Relaxed surfaces of Ba3VO5 (P4/ncc)

Miller indices refer to the conventional cell with roughly a = 7.3 Å, c = 11.3 Å. A slab's termination, or an adsorbate's site, needn't be the most stable one. Unless it was free, the lattice is the bulk crystal's, which may come from another functional.

A (101) slab with H added as an adsorbate (24 Ba, 1 H, 40 O and 8 V atoms, net moment 1 μB), relaxed in r2SCAN+U with the first 21 atoms held:
73
Lattice="7.2874 0 0 0 13.98 0 0 0 28.1789" pbc="T T F"
O 1.584 0.772 7.24
O 0.014 6.017 7.278
O 5.224 9.027 7.265
Ba 5.136 5.137 7.586
Ba 1.309 12.116 7.824
O 6.384 2.676 7.898
V 0.161 1.267 8.148
O 2.543 9.817 8.085
Ba 0.294 8.189 8.206
V 3.851 8.521 8.202
O 6.397 13.751 8.312
Ba 3.93 1.28 8.371
O 3.138 6.889 8.369
Ba 1.459 4.509 8.479
Ba 5.11 11.431 8.676
O 3.709 3.554 9.346
O 2.97 12.899 9.611
O 0.834 1.683 9.79
O 0 11.097 9.776
O 4.472 8.91 9.879
O 6.026 5.883 10.113
Ba 5.995 3.219 10.77
Ba 2.321 10.158 10.876
O 4.658 0.828 11.003
O 0.984 7.847 10.98
O 1.124 4.978 11.237
Ba 3.669 6.532 11.243
V 3.657 13.33 11.237
V 7.275 6.372 11.282
Ba 7.237 13.53 11.254
O 4.593 11.867 11.602
Ba 2.337 2.658 11.666
Ba 5.989 9.601 11.795
O 2.583 13.808 12.563
O 7.267 1.995 12.832
O 4.613 4.074 12.837
O 6.401 6.861 12.772
O 3.655 8.94 12.895
O 1.046 11.069 13.139
Ba 4.923 1.316 13.856
Ba 1.306 8.223 13.966
O 6.18 12.931 14.212
V 3.608 4.505 14.339
O 2.481 6.021 14.297
Ba 7.265 4.298 14.374
Ba 3.661 11.256 14.379
V 7.239 11.52 14.451
O 2.622 2.921 14.591
O 6.251 10.022 14.661
Ba 1.297 0.732 14.778
Ba 4.905 7.641 14.895
O 6.385 1.991 15.836
O 4.586 5.017 15.93
O 2.771 9.151 15.92
O 0.773 11.983 16.001
O 3.65 0.122 16.195
O 7.253 7.265 16.379
Ba 5.861 13.461 16.95
Ba 2.23 6.35 17.019
O 0.717 4.066 17.068
Ba 3.404 2.732 17.222
Ba 7.054 9.581 17.277
O 4.506 11.174 17.279
V 7.128 2.527 17.434
V 3.505 9.644 17.52
O 1.01 1.139 17.656
O 4.609 8.268 17.771
Ba 2.324 12.793 17.886
Ba 5.839 5.662 17.988
O 5.759 2.697 18.454
O 2.099 10.151 18.451
O 3.415 4.96 18.874
H 3.29 4.727 19.797

A (101) slab with H added as an adsorbate (24 Ba, 1 H, 40 O and 8 V atoms, net moment 1 μB), relaxed in r2SCAN+U with the first 21 atoms held:
73
Lattice="7.2874 0 0 0 13.98 0 0 0 28.1789" pbc="T T F"
O 1.584 0.772 7.24
O 0.014 6.017 7.278
O 5.224 9.027 7.265
Ba 5.136 5.137 7.586
Ba 1.309 12.116 7.824
O 6.384 2.676 7.898
V 0.161 1.267 8.148
O 2.543 9.817 8.085
Ba 0.294 8.189 8.206
V 3.851 8.521 8.202
O 6.397 13.751 8.312
Ba 3.93 1.28 8.371
O 3.138 6.889 8.369
Ba 1.459 4.509 8.479
Ba 5.11 11.431 8.676
O 3.709 3.554 9.346
O 2.97 12.899 9.611
O 0.834 1.683 9.79
O 0 11.097 9.776
O 4.472 8.91 9.879
O 6.026 5.883 10.113
Ba 5.997 3.212 10.775
Ba 2.325 10.14 10.886
O 4.674 0.825 11.023
O 0.956 7.866 10.967
O 1.164 5.004 11.194
Ba 3.66 6.555 11.19
V 3.644 13.336 11.239
V 7.286 6.37 11.278
Ba 7.237 13.501 11.252
O 4.567 11.867 11.626
Ba 2.31 2.66 11.672
Ba 5.983 9.578 11.805
O 2.516 13.852 12.504
O 6.461 6.805 12.805
O 3.665 8.765 12.833
O 7.269 2.117 12.894
O 4.486 4.067 12.855
O 1.116 10.995 13.154
Ba 4.953 1.279 13.885
Ba 1.328 8.196 14.02
O 6.398 12.997 14.03
V 3.633 4.497 14.361
O 2.455 5.842 14.435
Ba 3.688 11.336 14.417
V 0.005 11.514 14.427
Ba 7.254 4.341 14.502
O 2.694 2.982 14.659
O 6.264 10.049 14.652
Ba 1.298 0.735 14.805
Ba 4.937 7.664 14.899
O 4.864 4.989 15.559
O 3.626 13.684 15.844
O 2.827 9.186 15.887
O 6.278 1.882 15.969
O 0.679 11.947 16.057
O 7.266 7.322 16.297
Ba 5.816 13.367 16.96
Ba 2.221 6.255 17.203
O 0.569 4.096 17.253
Ba 7.03 9.577 17.296
Ba 3.523 2.664 17.355
O 4.548 11.075 17.396
V 7.247 2.386 17.501
V 3.498 9.579 17.534
O 1.288 1.112 17.66
O 4.579 8.178 17.769
Ba 2.362 12.719 17.843
Ba 5.868 5.772 18.072
O 3.749 4.782 18.415
O 2.077 10.074 18.448
O 5.717 1.569 18.621
H 5.886 1.618 19.565

A (101) slab with H added as an adsorbate (24 Ba, 1 H, 40 O and 8 V atoms, net moment 1 μB), relaxed in r2SCAN+U with the first 21 atoms held:
73
Lattice="7.2874 0 0 0 13.98 0 0 0 28.1789" pbc="T T F"
O 1.584 0.772 7.24
O 0.014 6.017 7.278
O 5.224 9.027 7.265
Ba 5.136 5.137 7.586
Ba 1.309 12.116 7.824
O 6.384 2.676 7.898
V 0.161 1.267 8.148
O 2.543 9.817 8.085
Ba 0.294 8.189 8.206
V 3.851 8.521 8.202
O 6.397 13.751 8.312
Ba 3.93 1.28 8.371
O 3.138 6.889 8.369
Ba 1.459 4.509 8.479
Ba 5.11 11.431 8.676
O 3.709 3.554 9.346
O 2.97 12.899 9.611
O 0.834 1.683 9.79
O 0 11.097 9.776
O 4.472 8.91 9.879
O 6.026 5.883 10.113
Ba 6.008 3.192 10.748
Ba 2.348 10.218 10.853
O 0.996 7.859 10.98
O 4.739 0.912 11.054
O 1.16 5.001 11.204
Ba 3.659 6.586 11.163
Ba 7.231 13.497 11.248
V 0.005 6.378 11.269
V 3.68 13.363 11.273
Ba 2.34 2.63 11.637
O 4.628 11.823 11.662
Ba 6.007 9.643 11.774
O 2.565 13.898 12.65
O 6.454 6.824 12.798
O 7.278 2.115 12.903
O 4.588 4.133 12.936
O 3.654 8.868 12.889
O 1.076 11.054 13.135
Ba 4.931 1.302 13.843
Ba 1.322 8.271 13.926
O 6.218 12.983 14.24
V 3.601 4.544 14.337
O 2.463 5.908 14.274
Ba 3.684 11.303 14.298
Ba 7.249 4.31 14.382
V 7.263 11.527 14.452
O 2.687 3.007 14.604
O 6.28 10.002 14.67
Ba 1.293 0.736 14.759
Ba 4.946 7.694 14.863
O 4.594 4.978 15.804
O 6.358 2.001 15.891
O 2.755 9.115 15.905
O 0.768 11.99 16.044
O 3.636 0.153 16.226
O 7.255 7.243 16.39
Ba 5.866 13.453 16.926
Ba 2.218 6.374 17.021
O 0.742 4.094 17.062
Ba 3.422 2.703 17.241
O 4.502 11.167 17.247
Ba 7.066 9.595 17.262
V 7.142 2.55 17.457
V 3.511 9.636 17.485
O 1.014 1.186 17.713
O 4.619 8.258 17.731
Ba 2.327 12.773 17.878
Ba 5.862 5.672 17.991
O 2.116 10.123 18.437
O 5.776 2.891 18.462
O 3.414 5.017 18.834
H 3.35 4.753 19.754

A (101) slab with H added as an adsorbate (24 Ba, 1 H, 40 O and 8 V atoms, net moment 1 μB), relaxed in r2SCAN+U with the first 21 atoms held:
73
Lattice="7.2874 0 0 0 13.98 0 0 0 28.1789" pbc="T T F"
O 1.584 0.772 7.24
O 0.014 6.017 7.278
O 5.224 9.027 7.265
Ba 5.136 5.137 7.586
Ba 1.309 12.116 7.824
O 6.384 2.676 7.898
V 0.161 1.267 8.148
O 2.543 9.817 8.085
Ba 0.294 8.189 8.206
V 3.851 8.521 8.202
O 6.397 13.751 8.312
Ba 3.93 1.28 8.371
O 3.138 6.889 8.369
Ba 1.459 4.509 8.479
Ba 5.11 11.431 8.676
O 3.709 3.554 9.346
O 2.97 12.899 9.611
O 0.834 1.683 9.79
O 0 11.097 9.776
O 4.472 8.91 9.879
O 6.026 5.883 10.113
Ba 6.005 3.199 10.758
Ba 2.322 10.177 10.88
O 4.674 0.833 11.003
O 0.98 7.848 10.98
O 1.147 4.983 11.201
Ba 3.658 6.581 11.187
V 3.656 13.342 11.237
V 7.285 6.363 11.275
Ba 7.231 13.465 11.307
O 4.599 11.881 11.604
Ba 2.317 2.644 11.659
Ba 6.002 9.603 11.795
O 2.573 13.872 12.537
O 6.447 6.804 12.797
O 7.271 2.092 12.853
O 4.57 4.111 12.927
O 3.664 8.839 12.86
O 1.139 11.043 13.082
Ba 4.932 1.274 13.873
Ba 1.314 8.264 13.937
O 6.229 13.071 14.22
V 3.589 4.524 14.343
O 2.457 5.894 14.276
Ba 7.245 4.3 14.401
Ba 3.686 11.26 14.37
V 7.266 11.495 14.431
O 2.642 3.009 14.588
O 6.24 9.94 14.642
Ba 1.262 0.695 14.791
Ba 4.948 7.679 14.88
O 4.592 4.955 15.799
O 6.379 2.03 15.87
O 2.763 9.107 15.903
O 0.739 12.063 16.122
O 3.616 0.156 16.162
O 7.259 7.234 16.38
Ba 5.862 13.437 16.91
Ba 2.212 6.372 17.026
O 0.729 4.115 17.069
Ba 3.415 2.7 17.245
Ba 7.071 9.625 17.227
O 4.487 11.156 17.235
V 7.144 2.557 17.456
V 3.51 9.615 17.501
O 1.038 1.22 17.702
O 4.619 8.237 17.739
Ba 2.319 12.767 17.876
Ba 5.859 5.681 18.002
O 5.772 2.878 18.456
O 2.117 10.09 18.453
O 3.421 4.996 18.84
H 3.364 4.717 19.757

A (101) slab (24 Ba, 40 O and 8 V atoms, net moment 2 μB), relaxed in r2SCAN+U with the first 21 atoms held:
72
Lattice="7.2874 0 0 0 13.98 0 0 0 28.1789" pbc="T T F"
O 1.584 0.772 7.24
O 0.014 6.017 7.278
O 5.224 9.027 7.265
Ba 5.136 5.137 7.586
Ba 1.309 12.116 7.824
O 6.384 2.676 7.898
V 0.161 1.267 8.148
O 2.543 9.817 8.085
Ba 0.294 8.189 8.206
V 3.851 8.521 8.202
O 6.397 13.751 8.312
Ba 3.93 1.28 8.371
O 3.138 6.889 8.369
Ba 1.459 4.509 8.479
Ba 5.11 11.431 8.676
O 3.709 3.554 9.346
O 2.97 12.899 9.611
O 0.834 1.683 9.79
O 0 11.097 9.776
O 4.472 8.91 9.879
O 6.026 5.883 10.113
Ba 5.998 3.207 10.761
Ba 2.322 10.166 10.888
O 4.693 0.827 11.013
O 0.972 7.858 10.972
O 1.149 4.997 11.228
Ba 3.662 6.569 11.199
V 3.658 13.345 11.233
V 7.283 6.376 11.269
Ba 7.233 13.455 11.291
O 4.603 11.887 11.608
Ba 2.313 2.662 11.663
Ba 5.991 9.593 11.811
O 2.563 13.89 12.518
O 4.479 4.082 12.843
O 6.455 6.805 12.799
O 3.656 8.819 12.847
O 7.257 2.133 12.891
O 1.151 11.053 13.101
Ba 4.935 1.281 13.85
Ba 1.324 8.252 13.972
O 6.278 13.12 14.211
Ba 7.281 4.403 14.362
V 3.637 4.513 14.36
O 2.506 5.904 14.434
Ba 3.685 11.273 14.374
V 7.267 11.512 14.431
O 2.641 3.037 14.646
O 6.211 9.986 14.643
Ba 1.306 0.685 14.756
Ba 4.945 7.659 14.909
O 4.9 4.914 15.561
O 6.437 2.044 15.91
O 2.78 9.163 15.91
O 3.599 0.005 16.05
O 0.69 12.086 16.151
O 7.201 7.282 16.331
Ba 5.812 13.386 16.916
O 0.634 4.032 17.165
Ba 2.197 6.493 17.153
Ba 7.035 9.627 17.231
O 4.494 11.164 17.304
V 7.156 2.511 17.412
Ba 3.415 2.795 17.371
V 3.499 9.631 17.528
O 1.017 1.254 17.748
O 4.587 8.249 17.782
Ba 2.31 12.737 17.865
Ba 5.786 5.712 18.11
O 3.573 4.941 18.37
O 5.892 2.615 18.516
O 2.089 10.099 18.459
